Relaxed point defects in CdRh2S4 (Fd-3m)

Each is one defect in a periodic cell, named by the atoms that it adds and removes. Nearby atoms may have rearranged, and its site needn't be the most stable one. Unless it was free, the lattice is the bulk crystal's, which may come from another functional.

S in place of one Cd atom (Cd7Rh16S33, charge +1, atomic moments summing to 0.8 μB), loosely relaxed in r2SCAN+rVV10:
56
Lattice="0 0 10.1634 0 -10.1634 0 10.1634 0 0" pbc="T T T"
Rh 7.641 -7.629 0.013
Rh 0.011 -5.093 0.011
S 7.472 -9.99 0.168
S 5.269 -7.81 0.152
S 2.372 -4.925 0.166
S 0.189 -2.721 0.155
Cd 6.359 -3.815 1.281
S 0.878 -8.476 1.684
S 5.269 -10.007 2.349
S 2.388 -2.726 2.35
S 7.418 -7.791 2.368
S 0.167 -4.875 2.366
Rh 7.641 -10.146 2.529
Rh 5.064 -7.653 2.506
Rh 2.522 -5.096 2.526
Rh 0.033 -2.52 2.509
S 2.701 -7.443 2.717
S 4.89 -5.287 2.697
S 7.83 -2.348 2.698
S 9.988 -0.162 2.725
Cd 8.901 -6.359 3.8
Cd 3.83 -1.286 3.815
S 4.89 -7.464 4.872
S 2.714 -5.264 4.894
S 10.005 -2.35 4.875
S 7.805 -0.172 4.897
Rh 0.01 -10.148 5.066
Rh 2.522 -7.632 5.063
Rh 5.087 -5.099 5.062
Rh 7.638 -2.543 5.062
S 2.372 -9.992 5.234
S 7.456 -4.911 5.247
S 5.279 -2.74 5.248
S 0.167 -7.793 5.284
Cd 6.359 -8.879 6.344
Cd 1.262 -3.815 6.344
S 0.188 -10.003 7.437
S 2.387 -7.809 7.433
S 5.279 -4.909 7.421
S 7.456 -2.739 7.421
Rh 0.033 -7.649 7.639
Rh 7.638 -5.097 7.615
Rh 5.098 -2.552 7.604
Rh 2.547 -0.002 7.626
S 7.83 -7.461 7.811
S 10.004 -5.284 7.809
S 2.731 -2.371 7.788
S 4.916 -0.187 7.787
Cd 3.83 -6.344 8.873
Cd 8.887 -1.285 8.874
S 2.768 -0.224 9.935
S 9.987 -7.434 9.997
S 7.805 -5.261 9.986
S 4.917 -2.373 9.971
Rh 2.547 -2.533 10.156
Rh 5.077 -0.004 10.155

S in place of one Rh atom (Cd8Rh15S33, charge +3), relaxed in r2SCAN+rVV10:
56
Lattice="0 0 10.1634 0 -10.1634 0 10.1634 0 0" pbc="T T T"
Rh 10.156 -5.084 0.004
Rh 2.528 -2.536 0.009
Rh 5.072 -0.002 0.004
S 7.435 -9.988 0.18
S 5.263 -7.806 0.206
S 2.352 -4.893 0.212
S 0.171 -2.721 0.184
Cd 6.4 -3.761 1.196
Cd 1.255 -8.902 1.265
S 5.264 -9.961 2.362
S 7.449 -7.809 2.36
S 0.199 -4.893 2.36
S 2.35 -2.702 2.366
Rh 10.155 -2.54 2.54
Rh 7.619 -0.008 2.535
Rh 5.089 -7.588 2.58
Rh 2.569 -5.062 2.586
S 2.718 -7.436 2.731
S 4.899 -5.245 2.705
S 7.797 -2.366 2.704
S 9.976 -0.184 2.721
Cd 8.955 -6.41 3.758
Cd 3.748 -1.196 3.763
S 4.897 -7.467 4.922
S 2.685 -5.255 4.913
S 9.948 -2.359 4.894
S 7.794 -0.21 4.893
Rh 2.569 -7.58 5.105
S 5.07 -5.086 5.079
Rh 7.578 -2.586 5.065
Rh 10.154 -0.002 5.084
S 5.248 -2.7 5.245
S 2.35 -9.955 5.274
S 0.198 -7.809 5.274
S 7.469 -4.911 5.254
Cd 6.399 -8.969 6.406
Cd 1.192 -3.757 6.411
S 0.171 -9.983 7.447
S 7.425 -2.731 7.438
S 2.35 -7.802 7.466
S 5.25 -4.919 7.474
Rh 2.528 -10.16 7.631
Rh 10.155 -7.627 7.627
Rh 7.577 -5.105 7.578
Rh 5.054 -2.58 7.587
S 7.796 -7.465 7.804
S 9.949 -5.274 7.81
S 2.695 -2.359 7.81
S 4.884 -0.204 7.807
Cd 8.891 -1.265 8.903
Cd 3.751 -6.403 8.969
S 9.976 -7.447 9.984
S 7.796 -5.274 9.956
S 4.884 -2.361 9.962
S 2.71 -0.18 9.987
Rh 7.619 -7.632 10.161

S in place of one Rh atom (Cd8Rh15S33, charge -1), relaxed in r2SCAN+rVV10:
56
Lattice="0 0 10.1634 0 -10.1634 0 10.1634 0 0" pbc="T T T"
Rh 5.082 -10.161 0.001
Rh 7.598 -7.614 0.014
S 2.382 -4.903 0.118
S 7.438 -9.975 0.184
S 5.231 -7.792 0.185
S 0.195 -2.715 0.155
Cd 1.251 -8.921 1.238
Cd 6.322 -3.837 1.327
S 0.12 -4.884 2.286
S 2.352 -2.737 2.347
S 5.231 -9.973 2.368
S 7.397 -7.786 2.374
Rh 7.599 -10.146 2.546
Rh 2.442 -5.102 2.492
Rh 10.16 -2.53 2.522
Rh 5.027 -7.599 2.559
S 2.665 -7.469 2.69
S 4.781 -5.23 2.732
S 7.804 -2.349 2.731
S 9.967 -0.163 2.716
Cd 8.939 -6.39 3.769
Cd 3.836 -1.33 3.826
S 1.94 -5.42 4.739
S 4.782 -7.431 4.927
S 10.038 -2.309 4.881
S 7.78 -0.131 4.904
Rh 2.442 -7.667 5.057
S 5.066 -5.059 5.095
Rh 7.714 -2.505 5.097
Rh 10.162 -0.008 5.08
S 5.373 -2.733 5.234
S 2.382 -10.041 5.255
S 0.12 -7.874 5.275
S 8.18 -4.76 5.399
Cd 6.322 -8.832 6.322
Cd 1.258 -3.773 6.386
S 0.194 -10.004 7.444
S 2.353 -7.814 7.423
S 5.372 -4.923 7.43
S 7.497 -2.695 7.464
Rh 10.161 -7.636 7.629
Rh 5.134 -2.555 7.602
Rh 2.563 -0.014 7.614
Rh 7.713 -5.062 7.654
S 7.805 -7.428 7.81
S 2.769 -2.37 7.791
S 4.931 -0.183 7.795
S 10.037 -5.278 7.851
Cd 3.836 -6.333 8.829
Cd 8.903 -1.239 8.92
S 9.966 -7.443 9.995
S 7.78 -5.255 10.028
S 4.932 -2.366 9.975
S 2.724 -0.182 9.976
Rh 2.564 -2.544 10.147
Rh -0.001 -5.079 10.153

Cd in place of one S atom (Cd9Rh16S31, charge +2), loosely relaxed in r2SCAN+rVV10:
56
Lattice="0 0 10.1634 0 -10.1634 0 10.1634 0 0" pbc="T T T"
Rh 7.616 -7.58 0.006
S 7.457 -9.951 0.179
S 5.242 -7.766 0.177
S 2.402 -4.927 0.179
S 0.213 -2.709 0.179
Cd 0.752 -9.421 0.711
Cd 6.384 -3.779 1.271
Cd 2.336 -7.797 2.335
S 2.388 -2.754 2.345
S 5.241 -9.955 2.363
S 7.396 -7.774 2.357
S 0.208 -4.914 2.366
Rh 7.614 -10.126 2.549
Rh 0.038 -2.543 2.548
Rh 5.051 -7.57 2.564
Rh 2.591 -5.094 2.566
S 4.922 -5.239 2.73
S 7.828 -2.334 2.728
S 9.963 -0.196 2.739
Cd 8.859 -6.312 3.818
Cd 3.85 -1.302 3.817
S 4.922 -7.4 4.892
S 2.754 -5.237 4.895
S 10.019 -2.334 4.906
S 7.821 -0.143 4.91
Rh 2.592 -7.567 5.041
Rh 0.027 -10.132 5.081
Rh 5.114 -5.049 5.08
Rh 7.659 -2.506 5.086
S 2.4 -9.954 5.205
S 0.209 -7.763 5.216
S 7.473 -4.862 5.27
S 5.303 -2.694 5.27
Cd 1.3 -3.783 6.348
Cd 6.384 -8.859 6.352
S 0.212 -9.951 7.423
S 2.388 -7.785 7.381
S 5.301 -4.861 7.436
S 7.473 -2.694 7.439
Rh 2.583 -10.136 7.577
Rh 0.038 -7.581 7.587
Rh 7.656 -5.047 7.626
Rh 5.119 -2.509 7.622
S 7.829 -7.404 7.798
S 10.016 -5.223 7.795
S 2.761 -2.341 7.789
S 4.943 -0.151 7.789
Cd 3.85 -6.314 8.83
Cd 8.901 -1.259 8.871
S 9.966 -7.393 9.936
S 2.767 -0.205 9.926
S 7.823 -5.219 9.988
S 4.944 -2.339 9.98
Rh 5.113 -10.133 10.158
Rh 0.03 -5.051 10.16
Rh 2.585 -2.554 10.158

Cd in place of one S atom (Cd9Rh16S31, charge -2, atomic moments summing to 1.7 μB), relaxed in r2SCAN+rVV10:
56
Lattice="0 0 10.1634 0 -10.1634 0 10.1634 0 0" pbc="T T T"
S 7.453 -9.961 0.168
S 5.253 -7.782 0.185
S 2.392 -4.917 0.193
S 0.206 -2.723 0.172
Cd 0.919 -9.227 0.904
Cd 6.336 -3.82 1.278
S 5.253 -9.945 2.349
S 7.552 -7.801 2.329
S 2.362 -2.603 2.33
Cd 2.475 -7.706 2.431
S 0.219 -4.907 2.359
Rh 7.614 -10.156 2.535
Rh 5.14 -7.585 2.544
Rh 0.003 -2.538 2.533
Rh 2.59 -5.031 2.566
S 4.903 -5.267 2.72
S 7.789 -2.368 2.72
S 9.942 -0.222 2.694
Cd 8.942 -6.344 3.788
Cd 3.827 -1.23 3.799
S 4.904 -7.411 4.863
S 2.747 -5.248 4.885
S 10.008 -2.343 4.896
S 7.806 -0.15 4.898
Rh 0.02 -10.137 5.044
Rh 2.592 -7.568 5.104
Rh 5.112 -5.056 5.075
Rh 7.647 -2.518 5.082
S 2.392 -9.941 5.216
S 0.22 -7.772 5.225
S 7.484 -4.885 5.245
S 5.285 -2.691 5.248
Cd 6.336 -8.852 6.311
Cd 1.295 -3.813 6.317
S 0.205 -9.958 7.409
S 5.285 -4.882 7.44
S 2.362 -7.802 7.531
S 7.486 -2.677 7.452
Rh 2.569 -10.157 7.587
Rh 0.003 -7.596 7.593
Rh 7.647 -5.047 7.612
Rh 5.114 -2.522 7.608
S 7.789 -7.41 7.763
S 10.008 -5.234 7.788
S 2.749 -2.37 7.761
S 4.928 -0.16 7.78
Cd 3.828 -6.331 8.901
Cd 8.964 -1.211 8.921
S 9.942 -7.437 9.91
S 2.714 -0.218 9.914
S 7.807 -5.231 9.98
S 4.929 -2.351 9.97
Rh 7.614 -7.594 10.138
Rh 2.57 -2.545 10.137
Rh 5.075 -10.142 10.152
Rh 0.021 -5.088 10.158

Cd in place of one S atom (Cd9Rh16S31, charge -4), loosely relaxed in r2SCAN+rVV10:
56
Lattice="0 0 10.1634 0 -10.1634 0 10.1634 0 0" pbc="T T T"
Rh 7.687 -7.568 0
S 7.603 -9.945 0.186
S 5.36 -7.805 0.156
S 2.379 -4.804 0.176
S 0.222 -2.594 0.177
Cd 0.455 -9.704 0.425
Cd 6.3 -3.849 1.32
S 5.359 -9.974 2.326
S 0.192 -4.795 2.335
Cd 2.417 -7.779 2.354
S 7.663 -7.763 2.366
S 2.399 -2.455 2.359
Rh 5.12 -7.665 2.466
Rh 2.492 -5.077 2.492
Rh 7.687 -10.129 2.563
Rh 0.037 -2.453 2.553
S 4.817 -5.342 2.65
S 7.819 -2.347 2.697
S 10.05 -0.093 2.782
Cd 9.056 -6.319 3.81
Cd 3.859 -1.106 3.832
S 4.817 -7.483 4.788
S 2.668 -5.311 4.824
S 10.001 -2.342 4.915
S 7.798 -0.156 4.921
Rh 5.051 -5.12 5.015
Rh 2.493 -7.643 5.055
Rh 7.624 -2.543 5.054
Rh 0.008 -10.15 5.155
S 7.447 -4.928 5.203
S 5.246 -2.733 5.209
S 2.379 -9.958 5.326
S 0.191 -7.795 5.334
Cd 6.3 -8.812 6.283
Cd 1.332 -3.831 6.299
S 5.245 -4.922 7.402
S 7.438 -2.733 7.397
S 0.222 -9.956 7.535
Rh 7.622 -5.076 7.588
Rh 5.097 -2.546 7.585
Rh 2.593 -10.137 7.668
S 2.399 -7.772 7.678
Rh 0.037 -7.58 7.676
S 7.819 -7.434 7.782
S 10 -5.218 7.786
S 2.741 -2.348 7.782
S 4.951 -0.168 7.775
Cd 8.872 -1.305 8.825
Cd 3.859 -6.299 9.029
S 10.048 -7.347 10.035
S 7.797 -5.21 9.974
S 4.952 -2.355 9.963
S 2.809 -0.099 10.032
Rh 0.008 -4.973 10.142
Rh 5.196 0 10.13
Rh 2.594 -2.464 10.156

Cd in place of one S atom (Cd9Rh16S31, charge -1, atomic moments summing to 0.9 μB), loosely relaxed in r2SCAN+rVV10:
56
Lattice="0 0 10.1634 0 -10.1634 0 10.1634 0 0" pbc="T T T"
S 7.442 -9.964 0.167
S 5.245 -7.778 0.186
S 2.391 -4.921 0.178
S 0.203 -2.727 0.177
Cd 0.94 -9.218 0.913
Cd 6.347 -3.81 1.277
S 7.524 -7.796 2.338
S 2.362 -2.642 2.335
S 5.243 -9.941 2.352
Cd 2.481 -7.71 2.424
S 0.218 -4.914 2.369
Rh 7.617 -10.148 2.534
Rh 0.002 -2.544 2.539
Rh 5.145 -7.57 2.552
Rh 2.6 -5.045 2.551
S 4.917 -5.253 2.724
S 7.789 -2.359 2.722
S 9.946 -0.222 2.698
Cd 8.914 -6.334 3.799
Cd 3.824 -1.25 3.795
S 4.914 -7.406 4.872
S 2.76 -5.254 4.876
S 10.007 -2.342 4.9
S 7.811 -0.147 4.899
Rh 0.018 -10.132 5.046
Rh 2.595 -7.578 5.083
Rh 5.12 -5.052 5.077
Rh 7.644 -2.512 5.082
S 2.389 -9.953 5.214
S 0.217 -7.762 5.22
S 7.485 -4.876 5.255
S 5.284 -2.689 5.253
Cd 6.345 -8.851 6.318
Cd 1.299 -3.815 6.316
S 0.201 -9.955 7.405
S 5.284 -4.877 7.44
S 7.477 -2.685 7.446
S 2.363 -7.799 7.496
Rh 2.564 -10.156 7.596
Rh 0.003 -7.592 7.588
Rh 7.644 -5.05 7.619
Rh 5.112 -2.518 7.612
S 7.789 -7.409 7.773
S 10.007 -5.232 7.789
S 2.75 -2.37 7.763
S 4.927 -0.158 7.778
Cd 3.824 -6.336 8.878
Cd 8.938 -1.234 8.899
S 9.946 -7.433 9.91
S 2.73 -0.215 9.92
S 7.812 -5.232 9.983
S 4.93 -2.351 9.972
Rh 5.085 -10.143 10.149
Rh 7.617 -7.597 10.148
Rh 2.568 -2.54 10.141
Rh 0.019 -5.085 10.162

Cd in place of one S atom (Cd9Rh16S31, charge -3, atomic moments summing to 0.9 μB), loosely relaxed in r2SCAN+rVV10:
56
Lattice="0 0 10.1634 0 -10.1634 0 10.1634 0 0" pbc="T T T"
S 7.464 -9.963 0.166
S 5.262 -7.788 0.184
S 2.394 -4.92 0.201
S 0.211 -2.727 0.172
Cd 0.908 -9.241 0.891
Cd 6.32 -3.828 1.284
S 5.261 -9.946 2.342
S 7.587 -7.806 2.324
S 2.368 -2.581 2.329
Cd 2.472 -7.71 2.427
S 0.214 -4.901 2.357
Rh 7.616 -10.162 2.532
Rh 5.138 -7.597 2.532
Rh 0.005 -2.537 2.532
Rh 2.578 -5.025 2.579
S 4.888 -5.278 2.717
S 7.786 -2.375 2.718
S 9.943 -0.222 2.692
Cd 8.953 -6.344 3.788
Cd 3.835 -1.215 3.803
S 4.888 -7.414 4.852
S 2.73 -5.24 4.892
S 10.006 -2.341 4.897
S 7.796 -0.148 4.896
Rh 0.016 -10.136 5.042
Rh 2.578 -7.554 5.11
Rh 5.105 -5.059 5.071
Rh 7.648 -2.518 5.085
S 2.394 -9.931 5.212
S 0.214 -7.774 5.232
S 7.485 -4.887 5.243
S 5.284 -2.693 5.246
Cd 6.32 -8.847 6.302
Cd 1.284 -3.803 6.328
S 0.21 -9.958 7.404
S 5.284 -4.884 7.437
S 7.499 -2.67 7.46
Rh 2.572 -10.158 7.585
S 2.368 -7.803 7.554
Rh 0.005 -7.598 7.596
Rh 7.647 -5.045 7.612
Rh 5.12 -2.524 7.606
S 7.786 -7.412 7.755
S 10.006 -5.233 7.789
S 2.751 -2.372 7.759
S 4.929 -0.161 7.774
Cd 3.835 -6.327 8.916
Cd 8.999 -1.193 8.939
S 9.943 -7.439 9.91
S 2.711 -0.221 9.911
S 7.797 -5.234 9.982
S 4.93 -2.356 9.969
Rh 5.075 -10.145 10.148
Rh 7.616 -7.597 10.131
Rh 2.574 -2.548 10.136
Rh 0.016 -5.089 10.157

Rh in place of one S atom (Cd8Rh17S31, charge +1, atomic moments summing to 2 μB), loosely relaxed in r2SCAN+rVV10:
56
Lattice="0 0 10.1634 0 -10.1634 0 10.1634 0 0" pbc="T T T"
Rh 7.622 -7.615 0.007
S 7.455 -9.982 0.176
S 5.258 -7.808 0.172
S 2.362 -4.91 0.178
S 0.178 -2.716 0.176
Cd 1.172 -9.002 1.157
Cd 6.358 -3.805 1.264
S 5.258 -9.986 2.353
S 7.477 -7.793 2.366
S 0.172 -4.893 2.361
S 2.364 -2.666 2.351
Rh 7.622 -10.154 2.542
Rh 5.081 -7.618 2.54
Rh 2.538 -5.058 2.545
Rh 0.007 -2.528 2.54
Rh 2.7 -7.443 2.717
S 4.891 -5.266 2.715
S 7.801 -2.358 2.72
S 9.968 -0.186 2.733
Cd 8.897 -6.329 3.83
Cd 3.833 -1.262 3.828
S 4.891 -7.446 4.892
S 2.71 -5.258 4.9
S 9.98 -2.357 4.9
S 7.798 -0.174 4.905
Rh 2.538 -7.614 5.102
Rh 5.078 -5.087 5.076
Rh 7.618 -2.537 5.078
Rh 10.159 0 5.088
S 2.362 -9.981 5.249
S 0.172 -7.8 5.265
S 7.44 -4.898 5.26
S 5.26 -2.728 5.262
Cd 6.358 -8.896 6.355
Cd 1.255 -3.804 6.355
S 0.177 -9.982 7.445
S 5.261 -4.896 7.434
S 7.445 -2.723 7.438
S 2.364 -7.809 7.494
Rh 0.007 -7.617 7.629
Rh 7.618 -5.083 7.62
Rh 5.087 -2.54 7.618
Rh 2.543 -0.004 7.612
S 7.802 -7.44 7.802
S 9.98 -5.257 7.804
S 2.725 -2.366 7.794
S 4.906 -0.182 7.794
Cd 3.833 -6.332 8.898
Cd 8.889 -1.273 8.886
S 9.968 -7.427 9.973
S 7.798 -5.253 9.984
S 4.906 -2.367 9.976
S 2.733 -0.198 9.962
Rh 10.159 -5.073 10.161
Rh 2.543 -2.547 10.156
Rh 5.095 -0.008 10.153

Rh in place of one S atom (Cd8Rh17S31, charge +3), loosely relaxed in r2SCAN+rVV10:
56
Lattice="0 0 10.1634 0 -10.1634 0 10.1634 0 0" pbc="T T T"
Rh 7.586 -7.616 0.025
Rh 10.106 -5.111 0.013
Rh 2.55 -2.569 0.041
Rh 5.059 -0.061 0.011
S 7.442 -10 0.175
S 0.167 -2.729 0.181
S 5.243 -7.941 0.268
S 2.235 -4.929 0.251
Rh 3.663 -6.509 0.902
Cd 6.364 -3.806 1.328
Cd 1.603 -8.556 1.362
S 5.277 -10.074 2.387
S 7.434 -7.81 2.367
S 0.083 -4.879 2.387
S 2.343 -2.714 2.367
Rh 7.664 -10.133 2.537
Rh 0.015 -2.502 2.542
Rh 2.422 -5.03 2.645
Rh 5.116 -7.734 2.652
S 4.832 -5.322 2.733
S 7.83 -2.328 2.726
S 10.066 -0.095 2.691
Cd 8.841 -6.337 3.868
Cd 3.83 -1.325 3.87
S 2.674 -5.303 4.947
S 9.984 -2.347 4.89
S 7.815 -0.174 4.893
Rh 2.501 -7.661 5.03
S 4.855 -7.477 4.959
Rh 5.045 -5.11 5.107
Rh 7.626 -2.536 5.079
Rh 0.001 -0.004 5.065
S 2.348 -10.012 5.225
S 0.159 -7.82 5.233
S 7.42 -4.896 5.27
S 5.27 -2.745 5.278
Cd 6.376 -8.944 6.379
Cd 1.22 -3.788 6.379
S 2.279 -7.887 7.327
S 0.153 -10.012 7.434
S 5.306 -4.858 7.414
S 7.449 -2.719 7.443
Rh 10.143 -7.651 7.623
Rh 7.625 -5.083 7.636
Rh 5.084 -2.543 7.635
Rh 2.518 -0.019 7.628
S 7.785 -7.445 7.824
S 9.977 -5.289 7.817
S 2.716 -2.379 7.83
S 4.884 -0.196 7.814
Cd 3.775 -6.367 8.458
Cd 8.888 -1.279 8.901
S 9.952 -7.461 10.016
S 7.753 -5.262 9.998
S 4.9 -2.411 9.998
S 2.699 -0.202 10.002

Rh in place of one S atom (Cd8Rh17S31, charge +5), loosely relaxed in r2SCAN+rVV10:
56
Lattice="0 0 10.1634 0 -10.1634 0 10.1634 0 0" pbc="T T T"
Rh 7.606 -7.61 0.029
Rh 10.136 -5.108 0.015
Rh 5.069 -0.046 0.027
Rh 2.562 -2.579 0.056
S 7.45 -9.996 0.184
S 5.248 -7.91 0.234
S 2.282 -4.942 0.167
S 0.181 -2.738 0.191
Rh 3.685 -6.487 0.98
Cd 1.358 -8.807 1.277
Cd 6.433 -3.753 1.265
S 5.284 -10.054 2.388
S 7.496 -7.814 2.36
S 0.145 -4.877 2.384
S 2.352 -2.669 2.378
Rh 7.662 -10.124 2.555
S 4.878 -5.326 2.597
Rh 0.034 -2.5 2.556
Rh 5.206 -7.721 2.67
Rh 2.477 -4.951 2.7
S 7.836 -2.329 2.735
S 10.033 -0.131 2.737
Cd 8.884 -6.306 3.875
Cd 3.838 -1.268 3.89
S 4.841 -7.483 4.946
S 9.957 -2.344 4.909
S 7.8 -0.179 4.914
S 2.649 -5.293 4.959
Rh 2.486 -7.661 5.061
Rh 4.998 -5.123 5.076
Rh 7.604 -2.545 5.07
Rh 10.156 -0.004 5.1
S 7.398 -4.904 5.242
S 2.337 -10.007 5.266
S 0.153 -7.821 5.255
S 5.248 -2.748 5.259
Cd 6.361 -8.946 6.39
Cd 1.188 -3.771 6.405
S 2.271 -7.892 7.358
S 5.299 -4.866 7.365
S 7.429 -2.733 7.431
S 0.149 -10.018 7.46
Rh 10.13 -7.657 7.629
Rh 7.61 -5.098 7.611
Rh 5.064 -2.555 7.619
Rh 2.514 -0.026 7.645
S 7.777 -7.451 7.821
S 9.96 -5.292 7.814
S 2.708 -2.377 7.835
S 4.88 -0.201 7.827
Cd 3.764 -6.33 8.473
Cd 8.867 -1.307 8.899
S 9.961 -7.443 9.994
S 7.779 -5.259 9.976
S 4.918 -2.39 9.984
S 2.72 -0.22 10.01

Rh in place of one S atom (Cd8Rh17S31, charge -1), loosely relaxed in r2SCAN+rVV10:
56
Lattice="0 0 10.1634 0 -10.1634 0 10.1634 0 0" pbc="T T T"
Rh 10.155 -5.08 0.002
S 7.456 -9.982 0.173
S 5.276 -7.81 0.183
S 2.358 -4.897 0.186
S 0.179 -2.715 0.17
Cd 1.24 -8.929 1.23
Cd 6.329 -3.834 1.284
S 2.358 -2.605 2.345
S 5.275 -9.973 2.353
S 7.543 -7.803 2.359
S 0.183 -4.876 2.364
Rh 5.122 -7.621 2.535
Rh 2.534 -5.02 2.541
Rh 10.159 -2.521 2.532
Rh 7.629 -0.002 2.538
Rh 2.714 -7.431 2.728
S 4.867 -5.29 2.706
S 7.786 -2.376 2.719
S 9.971 -0.182 2.719
Cd 8.934 -6.344 3.817
Cd 3.817 -1.221 3.811
S 4.867 -7.456 4.868
S 2.692 -5.284 4.874
S 9.983 -2.364 4.895
S 7.793 -0.173 4.903
Rh 2.533 -7.616 5.14
Rh 5.06 -5.093 5.07
Rh 7.617 -2.541 5.082
Rh 10.159 -0.002 5.08
S 7.434 -4.91 5.242
S 5.251 -2.725 5.246
S 2.361 -9.971 5.264
S 0.182 -7.801 5.282
Cd 6.328 -8.875 6.326
Cd 1.273 -3.832 6.329
S 0.176 -9.984 7.445
S 5.25 -4.91 7.437
S 7.441 -2.725 7.441
S 2.361 -7.819 7.555
Rh 0 -7.62 7.635
Rh 7.615 -5.087 7.608
Rh 5.08 -2.545 7.607
Rh 2.539 -0.016 7.622
S 7.788 -7.446 7.787
S 9.982 -5.259 7.801
S 2.718 -2.382 7.783
S 4.903 -0.183 7.79
Cd 3.818 -6.349 8.938
Cd 8.892 -1.27 8.889
S 9.972 -7.44 9.974
S 7.79 -5.253 9.978
S 4.906 -2.374 9.971
S 2.721 -0.193 9.967
Rh 7.631 -7.616 10.162
Rh 2.543 -2.538 10.151
Rh 5.089 -0.01 10.155

Rh in place of one S atom (Cd8Rh17S31, charge +2, atomic moments summing to 0.8 μB), loosely relaxed in r2SCAN+rVV10:
56
Lattice="0 0 10.1634 0 -10.1634 0 10.1634 0 0" pbc="T T T"
Rh 7.582 -7.621 0.027
Rh 10.103 -5.113 0.014
Rh 2.542 -2.578 0.024
Rh 5.054 -0.061 0.015
S 7.437 -10.003 0.178
S 0.161 -2.732 0.175
S 5.238 -7.941 0.271
S 2.23 -4.925 0.253
Rh 3.645 -6.522 0.875
Cd 6.34 -3.824 1.334
Cd 1.663 -8.501 1.439
S 5.271 -10.071 2.393
S 7.425 -7.812 2.377
S 0.088 -4.882 2.392
S 2.346 -2.728 2.363
Rh 7.654 -10.143 2.539
Rh 0.016 -2.504 2.534
Rh 5.082 -7.716 2.648
Rh 2.437 -5.064 2.644
S 7.826 -2.336 2.722
S 10.067 -0.093 2.681
S 4.832 -5.323 2.768
Cd 8.84 -6.346 3.854
Cd 3.822 -1.329 3.854
S 2.683 -5.307 4.948
S 9.989 -2.348 4.884
S 7.812 -0.174 4.891
Rh 2.513 -7.654 5.006
S 4.857 -7.474 4.957
Rh 5.062 -5.101 5.114
Rh 7.631 -2.536 5.081
Rh 10.159 -0.006 5.058
S 2.35 -10.014 5.222
S 0.16 -7.818 5.225
S 7.431 -4.896 5.273
S 5.274 -2.738 5.276
Cd 6.373 -8.94 6.377
Cd 1.224 -3.795 6.371
S 2.287 -7.882 7.312
S 0.155 -10.008 7.425
S 5.308 -4.852 7.427
S 7.454 -2.715 7.447
Rh 10.146 -7.647 7.619
Rh 7.629 -5.083 7.636
Rh 5.086 -2.535 7.634
Rh 2.52 -0.023 7.618
S 7.789 -7.447 7.827
S 9.979 -5.288 7.819
S 2.717 -2.378 7.821
S 4.882 -0.19 7.818
Cd 3.762 -6.356 8.451
Cd 8.894 -1.266 8.902
S 9.964 -7.475 10.024
S 7.749 -5.268 10.003
S 4.892 -2.413 10
S 2.684 -0.192 10.015

Rh in place of one S atom (Cd8Rh17S31, charge +4, atomic moments summing to 0.9 μB), loosely relaxed in r2SCAN+rVV10:
56
Lattice="0 0 10.1634 0 -10.1634 0 10.1634 0 0" pbc="T T T"
Rh 7.596 -7.611 0.026
Rh 10.119 -5.108 0.019
Rh 2.554 -2.564 0.042
Rh 5.072 -0.051 0.021
S 7.452 -9.996 0.179
S 2.258 -4.921 0.235
S 0.171 -2.731 0.182
S 5.252 -7.92 0.255
Rh 3.689 -6.487 0.946
Cd 1.445 -8.718 1.326
Cd 6.396 -3.776 1.288
S 5.28 -10.063 2.389
S 7.464 -7.815 2.364
S 0.101 -4.876 2.388
S 2.343 -2.69 2.368
Rh 7.661 -10.133 2.544
Rh 0.018 -2.503 2.544
Rh 5.163 -7.729 2.67
S 4.845 -5.316 2.656
Rh 2.434 -4.991 2.666
S 7.829 -2.331 2.729
S 10.045 -0.117 2.719
Cd 8.866 -6.331 3.876
Cd 3.829 -1.301 3.879
S 9.973 -2.349 4.897
S 7.808 -0.178 4.902
S 4.848 -7.484 4.96
S 2.665 -5.305 4.955
Rh 2.497 -7.66 5.05
Rh 5.028 -5.126 5.088
Rh 7.616 -2.541 5.073
Rh 10.159 -0.007 5.085
S 2.344 -10.012 5.247
S 0.16 -7.823 5.249
S 7.413 -4.902 5.252
S 5.261 -2.75 5.259
Cd 6.375 -8.949 6.387
Cd 1.209 -3.784 6.388
S 2.281 -7.885 7.349
S 0.154 -10.012 7.447
S 5.303 -4.861 7.385
S 7.44 -2.729 7.434
Rh 10.143 -7.65 7.63
Rh 7.618 -5.094 7.618
Rh 5.075 -2.549 7.619
Rh 2.52 -0.019 7.637
S 7.787 -7.45 7.821
S 9.971 -5.286 7.819
S 2.712 -2.378 7.829
S 4.886 -0.198 7.821
Cd 3.762 -6.332 8.474
Cd 8.877 -1.293 8.894
S 9.958 -7.449 10.008
S 7.766 -5.259 9.983
S 4.906 -2.396 9.983
S 2.716 -0.202 10.006
